Relaxed structures from a DFT study of interstitial B at the Σ5 (310)[001] symmetric tilt grain boundary in CsCl-type NiAl

They can include metastable forms and reference structures, such as a clean host or a free molecule. Learned potentials proposed many of the starting structures, and made any amorphous part.

A periodic cell (Al84BNi84), relaxed in r2SCAN with the first 24 atoms held:
169
Lattice="8.5913 0 0 0 9.056 0 0 0 26.1439" pbc="T T T"
Ni 0 1.01 0
Ni 2.864 1.01 0
Ni 5.728 1.01 0
Al 1.432 5.395 0
Al 4.296 5.395 0
Al 7.159 5.395 0
Ni 0 7.196 1.179
Ni 2.864 7.196 1.179
Ni 5.728 7.196 1.179
Al 1.432 2.71 1.275
Al 4.296 2.71 1.275
Al 7.159 2.71 1.275
Al 1.432 0.002 1.853
Al 4.296 0.002 1.853
Al 7.159 0.002 1.853
Al 1.432 0.002 24.291
Al 4.296 0.002 24.291
Al 7.159 0.002 24.291
Al 1.432 2.71 24.869
Al 4.296 2.71 24.869
Al 7.159 2.71 24.869
Ni 0 7.196 24.965
Ni 2.864 7.196 24.965
Ni 5.728 7.196 24.965
Ni 0.001 4.571 2.002
Ni 2.863 4.571 2.003
Ni 5.727 4.571 2.003
Al 1.432 6.338 2.91
Al 4.296 6.338 2.909
Al 7.16 6.338 2.909
Ni 0.001 1.766 2.959
Ni 2.863 1.767 2.96
Ni 5.728 1.767 2.961
Ni 0.002 8.169 3.734
Ni 2.864 8.169 3.734
Ni 5.728 8.169 3.731
Al 1.433 3.62 3.842
Al 4.296 3.62 3.841
Al 7.161 3.62 3.841
Al 1.433 0.887 4.725
Al 4.296 0.887 4.722
Al 7.16 0.887 4.722
Ni 0.002 5.436 4.722
Ni 2.865 5.436 4.723
Ni 5.729 5.434 4.717
Al 1.433 7.257 5.582
Al 4.298 7.256 5.579
Al 7.16 7.256 5.579
Ni 0.002 2.693 5.658
Ni 2.865 2.693 5.658
Ni 5.729 2.693 5.657
Al 1.433 4.516 6.525
Al 4.299 4.516 6.522
Al 7.159 4.516 6.522
Ni 2.869 9.046 6.51
Ni 5.729 9.045 6.506
Ni 8.589 9.046 6.51
Ni 2.869 6.34 7.386
Ni 5.729 6.339 7.383
Ni 8.59 6.34 7.385
Al 1.434 1.78 7.455
Al 4.302 1.782 7.451
Al 7.157 1.782 7.451
Ni 2.872 3.601 8.329
Ni 5.73 3.6 8.333
Ni 8.587 3.601 8.329
Al 1.434 8.152 8.296
Al 4.306 8.152 8.306
Al 7.155 8.152 8.306
Al 1.435 5.409 9.209
Al 4.303 5.409 9.214
Al 7.158 5.409 9.214
Ni 2.891 0.885 9.286
Ni 5.73 0.882 9.303
Ni 8.568 0.884 9.287
Al 1.435 2.709 10.121
Al 4.302 2.709 10.146
Al 7.159 2.708 10.146
Ni 2.881 7.246 10.056
Ni 8.582 7.246 10.056
Ni 5.731 7.257 10.081
Al 1.435 8.996 11.018
Ni 0.007 4.468 11.075
Ni 2.863 4.467 11.074
Ni 5.731 4.475 11.072
Al 4.316 9.03 11.161
Al 7.146 9.03 11.161
Al 1.436 6.36 11.789
Al 4.291 6.353 11.798
Al 7.172 6.353 11.798
Ni 0.041 1.79 11.878
Ni 2.829 1.791 11.877
Ni 5.731 1.841 11.881
B 1.436 0.841 13.073
Al 4.288 3.618 13.073
Al 7.176 3.618 13.073
Al 1.436 3.661 13.073
Ni 5.733 8.048 13.072
Ni 0.082 8.207 13.074
Ni 2.791 8.209 13.073
Ni 0.043 1.792 14.271
Ni 2.83 1.792 14.271
Ni 5.732 1.842 14.267
Al 4.292 6.353 14.349
Al 7.173 6.353 14.348
Al 1.437 6.36 14.358
Al 4.317 9.03 14.985
Al 7.146 9.03 14.986
Ni 0.008 4.468 15.073
Ni 2.865 4.467 15.072
Ni 5.732 4.474 15.075
Al 1.436 8.995 15.129
Al 1.436 2.709 16.026
Al 4.303 2.708 16.001
Al 7.161 2.708 16.002
Ni 2.881 7.246 16.091
Ni 8.582 7.246 16.091
Ni 5.732 7.256 16.067
Ni 5.731 0.881 16.845
Ni 2.893 0.884 16.86
Ni 8.57 0.884 16.86
Al 1.436 5.41 16.938
Al 4.303 5.409 16.933
Al 7.159 5.409 16.933
Ni 2.873 3.601 17.818
Ni 5.731 3.6 17.814
Ni 8.589 3.602 17.818
Al 1.435 8.152 17.85
Al 4.306 8.151 17.84
Al 7.156 8.151 17.84
Al 1.435 1.779 18.69
Al 4.303 1.782 18.695
Al 7.158 1.782 18.695
Ni 0 6.339 18.761
Ni 2.87 6.339 18.761
Ni 5.73 6.338 18.764
Al 1.435 4.516 19.621
Al 4.299 4.517 19.623
Al 7.16 4.517 19.623
Ni 2.87 9.046 19.636
Ni 5.73 9.045 19.639
Ni 8.59 9.046 19.636
Ni 0.003 2.694 20.486
Ni 2.865 2.694 20.486
Ni 5.73 2.694 20.487
Al 1.434 7.257 20.564
Al 4.298 7.255 20.566
Al 7.16 7.255 20.566
Al 1.433 0.888 21.42
Al 4.297 0.888 21.423
Al 7.161 0.888 21.423
Ni 0.002 5.436 21.422
Ni 2.865 5.436 21.422
Ni 5.729 5.434 21.427
Al 1.433 3.621 22.303
Al 4.296 3.62 22.303
Al 7.161 3.62 22.303
Ni 0.001 8.17 22.41
Ni 2.864 8.17 22.41
Ni 5.728 8.169 22.413
Ni 0 1.767 23.183
Ni 2.863 1.767 23.183
Ni 5.728 1.768 23.182
Al 1.433 6.338 23.234
Al 4.296 6.338 23.235
Al 7.16 6.337 23.235
Ni 0.001 4.571 24.142
Ni 2.864 4.572 24.143
Ni 5.728 4.571 24.142

A periodic cell (Al84BNi84), relaxed in r2SCAN with the first 24 atoms held:
169
Lattice="8.5913 0 0 0 9.056 0 0 0 26.1439" pbc="T T T"
Ni 0 1.01 0
Ni 2.864 1.01 0
Ni 5.728 1.01 0
Al 1.432 5.395 0
Al 4.296 5.395 0
Al 7.159 5.395 0
Ni 0 7.196 1.179
Ni 2.864 7.196 1.179
Ni 5.728 7.196 1.179
Al 1.432 2.71 1.275
Al 4.296 2.71 1.275
Al 7.159 2.71 1.275
Al 1.432 0.002 1.853
Al 4.296 0.002 1.853
Al 7.159 0.002 1.853
Al 1.432 0.002 24.291
Al 4.296 0.002 24.291
Al 7.159 0.002 24.291
Al 1.432 2.71 24.869
Al 4.296 2.71 24.869
Al 7.159 2.71 24.869
Ni 0 7.196 24.965
Ni 2.864 7.196 24.965
Ni 5.728 7.196 24.965
Ni 0 4.571 2.006
Ni 2.865 4.571 2.007
Ni 5.728 4.571 2.009
Al 1.432 6.339 2.914
Al 4.296 6.34 2.915
Al 7.16 6.34 2.915
Ni 0 1.768 2.963
Ni 2.865 1.768 2.966
Ni 5.727 1.768 2.966
Ni 0.001 8.173 3.736
Ni 2.865 8.172 3.736
Ni 5.729 8.173 3.736
Al 1.433 3.622 3.849
Al 7.16 3.622 3.849
Al 4.296 3.622 3.851
Al 1.433 0.891 4.732
Al 4.296 0.891 4.734
Al 7.16 0.891 4.732
Ni 0.002 5.436 4.728
Ni 2.863 5.439 4.728
Ni 5.731 5.439 4.728
Al 1.432 7.263 5.589
Al 4.296 7.264 5.589
Al 7.163 7.264 5.589
Ni 0.002 2.693 5.665
Ni 2.863 2.697 5.675
Ni 5.732 2.697 5.676
Ni 0.001 0.003 6.524
Ni 2.863 0.001 6.524
Ni 5.731 0.001 6.524
Al 1.429 4.522 6.541
Al 4.297 4.525 6.535
Al 7.166 4.522 6.541
Ni 0.001 6.354 7.401
Ni 2.861 6.354 7.393
Ni 5.734 6.354 7.392
Al 1.43 1.792 7.478
Al 4.297 1.784 7.474
Al 7.165 1.791 7.479
Ni 2.864 3.608 8.346
Ni 5.73 3.608 8.346
Al 1.434 8.166 8.321
Al 4.298 8.165 8.318
Al 7.162 8.166 8.321
Ni 0.002 3.614 8.378
Al 1.431 5.428 9.227
Al 4.298 5.43 9.204
Al 7.165 5.428 9.227
Ni 0.002 0.888 9.325
Ni 2.858 0.875 9.327
Ni 5.737 0.875 9.327
Al 4.298 2.69 10.138
Ni 0.003 7.299 10.083
Ni 2.875 7.277 10.084
Ni 5.723 7.277 10.084
Al 1.432 2.711 10.17
Al 7.164 2.711 10.17
Ni 2.905 4.467 11.042
Ni 5.692 4.468 11.042
Ni 0.003 4.493 11.165
Al 1.437 9.044 11.202
Al 4.298 9.039 11.19
Al 7.16 9.045 11.203
Al 4.299 6.341 11.798
Al 1.483 6.37 11.786
Al 7.115 6.37 11.785
Ni 0.002 1.818 11.894
Ni 2.884 1.841 11.89
Ni 5.713 1.842 11.89
Al 1.47 3.573 13.073
Al 7.128 3.573 13.073
Al 4.3 3.675 13.073
B 0.004 5.346 13.074
Ni 0.003 8.059 13.073
Ni 2.888 8.065 13.073
Ni 5.71 8.064 13.073
Ni 0.004 1.817 14.253
Ni 2.886 1.841 14.258
Ni 5.714 1.842 14.258
Al 4.299 6.34 14.349
Al 1.484 6.37 14.36
Al 7.115 6.37 14.361
Al 1.438 9.044 14.944
Al 7.161 9.044 14.943
Ni 0.004 4.493 14.98
Al 4.3 9.038 14.957
Ni 2.905 4.466 15.103
Ni 5.694 4.467 15.104
Al 1.433 2.711 15.976
Al 4.299 2.69 16.009
Al 7.166 2.711 15.976
Ni 0.004 7.298 16.064
Ni 2.875 7.276 16.064
Ni 5.723 7.275 16.063
Ni 0.003 0.888 16.822
Ni 2.86 0.874 16.82
Ni 5.738 0.874 16.819
Al 1.431 5.427 16.918
Al 4.298 5.429 16.942
Al 7.166 5.427 16.918
Ni 0.003 3.614 17.768
Ni 2.865 3.608 17.8
Ni 5.732 3.609 17.8
Al 1.435 8.165 17.825
Al 4.299 8.164 17.828
Al 7.162 8.165 17.825
Al 1.43 1.792 18.667
Al 4.299 1.784 18.672
Al 7.166 1.792 18.667
Ni 0.002 6.353 18.744
Ni 2.861 6.353 18.754
Ni 5.735 6.353 18.753
Ni 0.002 0.003 19.621
Ni 2.863 0.001 19.621
Ni 5.732 0.001 19.621
Al 1.428 4.521 19.604
Al 4.298 4.525 19.611
Al 7.167 4.521 19.604
Ni 0.002 2.694 20.48
Ni 2.863 2.698 20.469
Ni 5.732 2.698 20.469
Al 1.431 7.263 20.556
Al 4.298 7.264 20.555
Al 7.163 7.263 20.556
Al 1.433 0.891 21.413
Al 4.297 0.892 21.41
Al 7.16 0.892 21.412
Ni 0.001 5.437 21.417
Ni 2.862 5.438 21.416
Ni 5.732 5.438 21.416
Al 1.433 3.622 22.295
Al 4.297 3.622 22.293
Al 7.16 3.622 22.295
Ni 0.001 8.173 22.407
Ni 2.865 8.173 22.408
Ni 5.728 8.173 22.408
Ni 0 1.768 23.18
Ni 2.865 1.77 23.177
Ni 5.727 1.77 23.176
Al 1.432 6.34 23.23
Al 4.296 6.34 23.229
Al 7.16 6.34 23.23
Ni 0.001 4.571 24.139
Ni 2.864 4.571 24.136
Ni 5.727 4.571 24.138

A periodic cell (Al84BNi84), relaxed in r2SCAN with the first 24 atoms held:
169
Lattice="8.5913 0 0 0 9.056 0 0 0 26.1439" pbc="T T T"
Ni 0 1.01 0
Ni 2.864 1.01 0
Ni 5.728 1.01 0
Al 1.432 5.395 0
Al 4.296 5.395 0
Al 7.159 5.395 0
Ni 0 7.196 1.179
Ni 2.864 7.196 1.179
Ni 5.728 7.196 1.179
Al 1.432 2.71 1.275
Al 4.296 2.71 1.275
Al 7.159 2.71 1.275
Al 1.432 0.002 1.853
Al 4.296 0.002 1.853
Al 7.159 0.002 1.853
Al 1.432 0.002 24.291
Al 4.296 0.002 24.291
Al 7.159 0.002 24.291
Al 1.432 2.71 24.869
Al 4.296 2.71 24.869
Al 7.159 2.71 24.869
Ni 0 7.196 24.965
Ni 2.864 7.196 24.965
Ni 5.728 7.196 24.965
Ni 2.853 4.562 2.004
Ni 5.718 4.563 2.005
Ni 8.579 4.563 2.004
Al 1.418 6.32 2.909
Al 4.284 6.319 2.909
Al 7.146 6.321 2.909
Ni 2.852 1.757 2.956
Ni 5.714 1.752 2.951
Ni 8.577 1.755 2.958
Ni 2.849 8.146 3.729
Ni 5.706 8.147 3.731
Ni 8.571 8.15 3.75
Al 1.409 3.598 3.841
Al 4.276 3.597 3.84
Al 7.136 3.596 3.841
Al 1.412 0.862 4.707
Al 4.269 0.86 4.711
Al 7.125 0.858 4.711
Ni 2.838 5.393 4.72
Ni 5.703 5.394 4.73
Ni 8.56 5.395 4.728
Ni 8.551 2.647 5.649
Al 1.403 7.206 5.57
Al 4.264 7.212 5.572
Al 7.119 7.211 5.575
Ni 2.835 2.658 5.652
Ni 5.695 2.651 5.655
Al 1.379 4.457 6.53
Al 4.272 4.458 6.531
Al 7.121 4.455 6.541
Ni 2.828 8.994 6.477
Ni 5.673 9.006 6.492
Ni 8.554 8.994 6.466
Al 1.394 1.727 7.427
Al 7.101 1.718 7.448
Ni 2.823 6.276 7.363
Ni 5.682 6.282 7.378
Ni 8.547 6.279 7.373
Al 4.235 1.731 7.452
Ni 2.815 3.56 8.317
Al 1.395 8.083 8.274
Al 4.232 8.103 8.293
Al 7.097 8.082 8.269
Ni 5.711 3.509 8.381
Ni 8.508 3.489 8.379
Ni 8.542 0.772 9.174
Al 4.244 5.346 9.193
Al 7.135 5.326 9.219
Al 1.377 5.354 9.201
Ni 2.75 0.802 9.319
Ni 5.626 0.847 9.279
Ni 5.652 7.138 10.012
Ni 8.573 7.216 10.046
Al 1.377 2.637 10.084
Al 4.188 2.659 10.126
Ni 2.804 7.216 10.067
Al 7.162 2.526 10.327
Al 7.004 8.846 10.949
Ni 5.695 4.386 11.047
Ni 2.824 4.471 11.04
Ni 0.034 4.332 11.133
Al 4.159 8.983 11.142
Al 1.217 0.066 11.273
Al 7.12 6.245 11.77
Al 1.399 6.339 11.781
Al 4.269 6.311 11.779
Ni 5.428 1.772 11.895
Ni 2.665 1.907 11.937
B 0.455 2.332 12.162
Ni 7.587 1.124 12.644
Ni 8.564 7.904 13.042
Ni 2.87 8.071 13.034
Ni 5.756 8.112 13.012
Al 7.188 3.627 13.096
Al 4.339 3.697 13.083
Al 1.602 3.92 13.189
Ni 0.352 2.115 14.23
Ni 5.728 1.916 14.254
Ni 2.965 1.958 14.304
Al 1.498 6.423 14.349
Al 4.37 6.417 14.328
Al 7.187 6.377 14.342
Al 4.343 0.045 14.899
Al 1.493 0.055 14.872
Al 7.253 0.092 14.881
Ni 5.79 4.54 15.094
Ni 2.969 4.595 15.147
Ni 0.076 4.588 15.159
Al 7.248 2.759 15.949
Al 4.374 2.778 16.032
Ni 0.04 7.343 16.009
Ni 2.933 7.343 16.032
Ni 5.786 7.361 16.029
Al 1.552 2.817 16.082
Ni 0.088 0.938 16.766
Ni 2.926 0.913 16.808
Ni 5.798 0.926 16.788
Al 4.374 5.509 16.946
Al 7.209 5.499 16.937
Al 1.49 5.513 16.955
Ni 0.037 3.673 17.816
Ni 2.942 3.695 17.839
Ni 5.798 3.664 17.807
Al 1.478 8.21 17.801
Al 4.351 8.213 17.811
Al 7.222 8.221 17.799
Al 7.215 1.826 18.646
Al 1.481 1.831 18.668
Al 4.349 1.828 18.662
Ni 0.04 6.411 18.764
Ni 2.913 6.407 18.765
Ni 5.782 6.415 18.761
Ni 0.042 0.034 19.612
Ni 2.903 0.034 19.605
Ni 5.777 0.04 19.6
Al 1.47 4.571 19.621
Al 4.351 4.575 19.625
Al 7.2 4.572 19.62
Ni 0.032 2.729 20.464
Ni 2.904 2.734 20.464
Ni 5.77 2.726 20.463
Al 1.467 7.3 20.561
Al 4.334 7.303 20.561
Al 7.194 7.303 20.564
Al 1.46 0.92 21.404
Al 4.324 0.918 21.401
Al 7.187 0.917 21.406
Ni 0.028 5.468 21.428
Ni 2.893 5.469 21.427
Ni 5.758 5.471 21.43
Al 1.455 3.64 22.294
Al 4.321 3.639 22.295
Al 7.182 3.64 22.296
Ni 0.02 8.194 22.411
Ni 2.884 8.194 22.409
Ni 5.747 8.194 22.412
Ni 0.013 1.78 23.176
Ni 2.878 1.782 23.172
Ni 5.74 1.779 23.176
Al 1.446 6.354 23.232
Al 4.309 6.354 23.233
Al 7.174 6.354 23.234
Ni 0.012 4.578 24.139
Ni 2.874 4.577 24.138
Ni 5.738 4.578 24.139

A slab (Al84BNi84, net moment 1.6 μB), relaxed in r2SCAN with the first 24 atoms held:
169
Lattice="8.5913 0 0 0 9.056 0 0 0 38.56" pbc="T T F"
Al 1.433 8.987 15.665
Al 4.297 8.987 15.665
Al 7.16 8.987 15.665
Al 1.433 2.622 16.239
Al 4.297 2.622 16.239
Al 7.16 2.622 16.239
Ni 0.001 7.125 16.329
Ni 2.865 7.125 16.329
Ni 5.728 7.125 16.329
Ni 0.001 0.925 17.533
Ni 2.865 0.925 17.533
Ni 5.728 0.925 17.533
Al 1.433 5.325 17.505
Al 4.297 5.325 17.505
Al 7.16 5.325 17.505
Ni 0.001 7.131 18.692
Ni 2.865 7.131 18.692
Ni 5.728 7.131 18.692
Al 1.433 2.632 18.786
Al 4.297 2.632 18.786
Al 7.16 2.632 18.786
Al 1.433 8.985 19.389
Al 4.297 8.985 19.389
Al 7.16 8.985 19.389
B 1.434 6.03 6.348
Al 4.312 8.837 6.486
Al 7.148 8.838 6.486
Al 1.435 8.872 6.452
Ni 5.729 4.549 6.637
Ni 0.113 4.624 6.631
Ni 2.754 4.624 6.632
Al 1.434 2.697 7.236
Al 4.299 2.719 7.253
Al 7.16 2.72 7.253
Ni 0.06 7.124 7.298
Ni 2.809 7.122 7.298
Ni 5.73 7.152 7.403
Ni 2.871 0.85 8.107
Ni 8.589 0.85 8.107
Ni 5.729 0.872 8.129
Al 4.286 5.384 8.307
Al 7.174 5.384 8.307
Al 1.434 5.345 8.478
Ni 2.874 3.506 9.197
Ni 5.729 3.521 9.208
Ni 8.585 3.507 9.197
Al 1.434 8.082 9.163
Al 4.295 8.077 9.16
Al 7.165 8.077 9.159
Al 1.434 1.687 10.005
Al 4.301 1.689 10.01
Al 7.159 1.689 10.01
Ni 5.73 6.276 10.131
Ni 2.88 6.296 10.173
Ni 8.578 6.296 10.172
Al 1.434 4.429 11.014
Al 4.296 4.438 10.981
Al 7.163 4.437 10.981
Ni -0.001 8.953 10.995
Ni 2.868 8.953 10.996
Ni 5.73 8.958 10.988
Ni 2.869 2.593 11.829
Ni 5.729 2.602 11.842
Ni 8.59 2.594 11.829
Al 1.433 7.179 11.943
Al 4.308 7.182 11.942
Al 7.151 7.182 11.942
Al 1.433 0.807 12.773
Al 4.298 0.805 12.775
Al 7.16 0.806 12.775
Ni 5.729 5.346 12.793
Ni 2.871 5.356 12.803
Ni 8.587 5.356 12.803
Al 1.433 3.535 13.662
Al 4.295 3.535 13.661
Al 7.164 3.535 13.661
Ni 0.001 8.096 13.777
Ni 2.866 8.096 13.778
Ni 5.729 8.1 13.779
Ni 0.002 1.689 14.534
Ni 2.864 1.688 14.534
Ni 5.729 1.694 14.534
Al 1.433 6.257 14.607
Al 4.3 6.258 14.606
Al 7.158 6.258 14.607
Ni 0 4.486 15.502
Ni 2.866 4.486 15.501
Ni 5.729 4.482 15.503
Ni 0.002 4.506 19.5
Ni 2.865 4.506 19.5
Ni 5.729 4.507 19.497
Al 1.433 6.27 20.427
Al 4.297 6.27 20.427
Al 7.161 6.27 20.427
Ni 0.001 1.699 20.487
Ni 2.865 1.699 20.488
Ni 5.728 1.699 20.488
Al 1.433 3.562 21.346
Al 4.298 3.563 21.346
Al 7.161 3.563 21.346
Ni 0.002 8.091 21.275
Ni 2.865 8.091 21.275
Ni 5.729 8.09 21.274
Ni 0.002 5.37 22.235
Ni 2.866 5.371 22.235
Ni 5.73 5.371 22.235
Al 1.433 0.814 22.254
Al 4.297 0.814 22.254
Al 7.161 0.814 22.254
Ni 0.002 2.644 23.15
Ni 2.866 2.644 23.15
Ni 5.73 2.645 23.15
Al 1.434 7.18 23.13
Al 4.298 7.18 23.131
Al 7.162 7.18 23.131
Al 1.434 4.463 24.048
Al 4.298 4.463 24.048
Al 7.162 4.463 24.048
Ni 0.003 8.975 24.059
Ni 2.866 8.975 24.059
Ni 5.73 8.975 24.059
Al 1.435 1.743 24.945
Al 4.299 1.742 24.946
Al 7.162 1.742 24.946
Ni 0.003 6.265 24.961
Ni 2.867 6.265 24.961
Ni 5.73 6.265 24.962
Ni 0.003 3.556 25.851
Ni 2.867 3.556 25.851
Ni 5.731 3.556 25.85
Al 1.435 8.072 25.861
Al 4.299 8.072 25.861
Al 7.163 8.072 25.861
Ni 0.003 0.859 26.746
Ni 2.867 0.859 26.746
Ni 5.731 0.859 26.747
Al 1.435 5.347 26.795
Al 4.299 5.347 26.796
Al 7.163 5.347 26.796
Al 1.436 2.677 27.666
Al 4.3 2.677 27.666
Al 7.163 2.677 27.666
Ni 0.004 7.143 27.661
Ni 2.868 7.143 27.661
Ni 5.731 7.143 27.661
Al 1.436 8.982 28.52
Al 4.299 8.982 28.52
Al 7.163 8.982 28.52
Ni 0.004 4.466 28.675
Ni 2.868 4.466 28.675
Ni 5.731 4.467 28.676
Ni 0.004 1.724 29.398
Ni 2.868 1.724 29.398
Ni 5.731 1.724 29.398
Al 1.436 6.288 29.569
Al 4.3 6.288 29.569
Al 7.163 6.288 29.569
Ni 0.004 8.128 30.23
Ni 2.868 8.128 30.23
Ni 5.731 8.128 30.229
Al 1.436 3.506 30.442
Al 4.3 3.506 30.442
Al 7.163 3.506 30.442
Al 1.436 0.706 31.291
Al 4.3 0.706 31.291
Al 7.164 0.706 31.291
Ni 0.004 2.457 32.028
Ni 2.868 2.457 32.028
Ni 5.732 2.457 32.028

A slab (Al84BNi84, net moment 0.2 μB), relaxed in r2SCAN with the first 24 atoms held:
169
Lattice="8.5913 0 0 0 9.056 0 0 0 38.56" pbc="T T F"
Al 1.433 8.987 15.665
Al 4.297 8.987 15.665
Al 7.16 8.987 15.665
Al 1.433 2.622 16.239
Al 4.297 2.622 16.239
Al 7.16 2.622 16.239
Ni 0.001 7.125 16.329
Ni 2.865 7.125 16.329
Ni 5.728 7.125 16.329
Ni 0.001 0.925 17.533
Ni 2.865 0.925 17.533
Ni 5.728 0.925 17.533
Al 1.433 5.325 17.505
Al 4.297 5.325 17.505
Al 7.16 5.325 17.505
Ni 0.001 7.131 18.692
Ni 2.865 7.131 18.692
Ni 5.728 7.131 18.692
Al 1.433 2.632 18.786
Al 4.297 2.632 18.786
Al 7.16 2.632 18.786
Al 1.433 8.985 19.389
Al 4.297 8.985 19.389
Al 7.16 8.985 19.389
Al 1.434 8.825 6.5
Al 4.298 8.825 6.5
Al 7.162 8.825 6.5
Ni 0.001 4.574 6.643
Ni 2.865 4.574 6.643
Ni 5.729 4.574 6.643
Al 1.434 2.725 7.248
Al 4.297 2.724 7.248
Al 7.161 2.725 7.248
Ni 0.002 7.136 7.399
Ni 2.866 7.135 7.399
Ni 5.73 7.135 7.399
Ni 0.002 0.877 8.125
Ni 2.866 0.877 8.125
Ni 5.729 0.877 8.125
Al 1.434 5.374 8.338
Al 4.297 5.374 8.339
Al 7.161 5.374 8.338
Ni 0.002 3.506 9.208
Ni 2.866 3.506 9.208
Ni 5.729 3.506 9.208
Al 1.434 8.079 9.167
Al 4.298 8.079 9.167
Al 7.162 8.079 9.167
Al 1.434 1.692 10.019
Al 4.298 1.692 10.019
Al 7.162 1.692 10.019
Ni 0.002 6.283 10.15
Ni 2.865 6.283 10.15
Ni 5.729 6.283 10.15
Al 1.434 4.436 10.986
Al 4.298 4.436 10.986
Al 7.161 4.436 10.986
Ni 0.002 8.957 10.995
Ni 2.866 8.957 10.995
Ni 5.729 8.957 10.995
Ni 0.002 2.598 11.845
Ni 2.866 2.599 11.844
Ni 5.729 2.598 11.844
Al 1.433 7.179 11.936
Al 4.297 7.179 11.936
Al 7.161 7.179 11.937
Al 1.433 0.804 12.777
Al 4.297 0.805 12.777
Al 7.161 0.805 12.777
Ni 0.001 5.354 12.795
Ni 2.865 5.354 12.795
Ni 5.729 5.354 12.795
Al 1.434 3.539 13.664
Al 4.297 3.539 13.663
Al 7.161 3.539 13.663
Ni 0.002 8.096 13.777
Ni 2.866 8.096 13.777
Ni 5.729 8.096 13.777
Ni 0.001 1.692 14.533
Ni 2.865 1.692 14.532
Ni 5.729 1.693 14.533
Al 1.433 6.258 14.605
Al 4.297 6.258 14.604
Al 7.16 6.258 14.605
Ni 0.001 4.485 15.504
Ni 2.865 4.486 15.504
Ni 5.729 4.486 15.504
Ni 0.001 4.508 19.495
Ni 2.865 4.508 19.499
Ni 5.729 4.508 19.496
Al 1.433 6.272 20.425
Al 4.297 6.272 20.427
Al 7.161 6.272 20.427
Ni 0.002 1.698 20.491
Ni 2.863 1.698 20.49
Ni 5.729 1.7 20.492
Al 1.433 3.564 21.342
Al 4.297 3.565 21.342
Al 7.163 3.565 21.343
Ni 0.002 8.089 21.275
Ni 2.865 8.09 21.276
Ni 5.731 8.089 21.282
Ni 0.004 5.375 22.23
Ni 2.864 5.374 22.23
Ni 5.731 5.374 22.232
Al 1.433 0.81 22.26
Al 4.297 0.813 22.255
Al 7.163 0.812 22.256
Ni 0.006 2.646 23.146
Ni 2.863 2.644 23.144
Ni 5.731 2.649 23.139
Al 1.433 7.183 23.134
Al 4.298 7.179 23.136
Al 7.165 7.177 23.14
Al 1.434 4.467 24.046
Al 4.296 4.469 24.038
Al 7.166 4.472 24.043
Ni 2.871 8.975 24.069
Ni 5.732 8.969 24.059
Ni 8.589 8.975 24.073
Al 4.302 1.749 24.935
Al 7.16 1.752 24.937
Al 1.436 1.746 24.953
Ni 0.01 6.264 24.978
Ni 2.866 6.26 24.961
Ni 5.726 6.258 24.982
Ni 0.003 3.573 25.844
Ni 2.874 3.567 25.838
Ni 5.726 3.573 25.821
Al 1.439 8.078 25.855
Al 4.303 8.066 25.873
Al 7.156 8.062 25.873
Ni 2.899 0.87 26.744
Ni 5.729 0.865 26.726
Ni 8.566 0.871 26.742
Al 1.448 5.343 26.82
Al 4.293 5.345 26.825
Al 7.161 5.351 26.824
Al 7.138 2.717 27.637
Al 1.441 2.691 27.658
Al 4.325 2.706 27.654
Ni 0.03 7.149 27.672
Ni 5.714 7.116 27.695
Ni 2.858 7.154 27.672
Al 7.148 8.947 28.505
Al 1.441 9 28.454
Al 4.3 8.957 28.538
Ni 0.015 4.482 28.716
Ni 2.894 4.477 28.767
Ni 5.712 4.48 28.768
Ni 2.945 1.71 29.34
Ni 8.497 1.697 29.329
Ni 5.756 1.714 29.368
Al 1.454 6.329 29.596
Al 4.242 6.325 29.624
Al 7.212 6.299 29.588
Ni 5.745 8.066 30.195
Ni 0.098 8.227 30.288
Al 1.447 3.485 30.428
Ni 2.694 8.353 30.42
B 1.392 1.025 30.472
Al 7.201 3.472 30.466
Al 4.285 3.392 30.55
Al 4.474 0.65 31.311
Al 7.08 0.525 31.38
Ni 2.581 1.847 31.796
Ni 0.131 2.053 31.815
Ni 5.875 2.409 32.052
Al 1.196 8.973 32.33
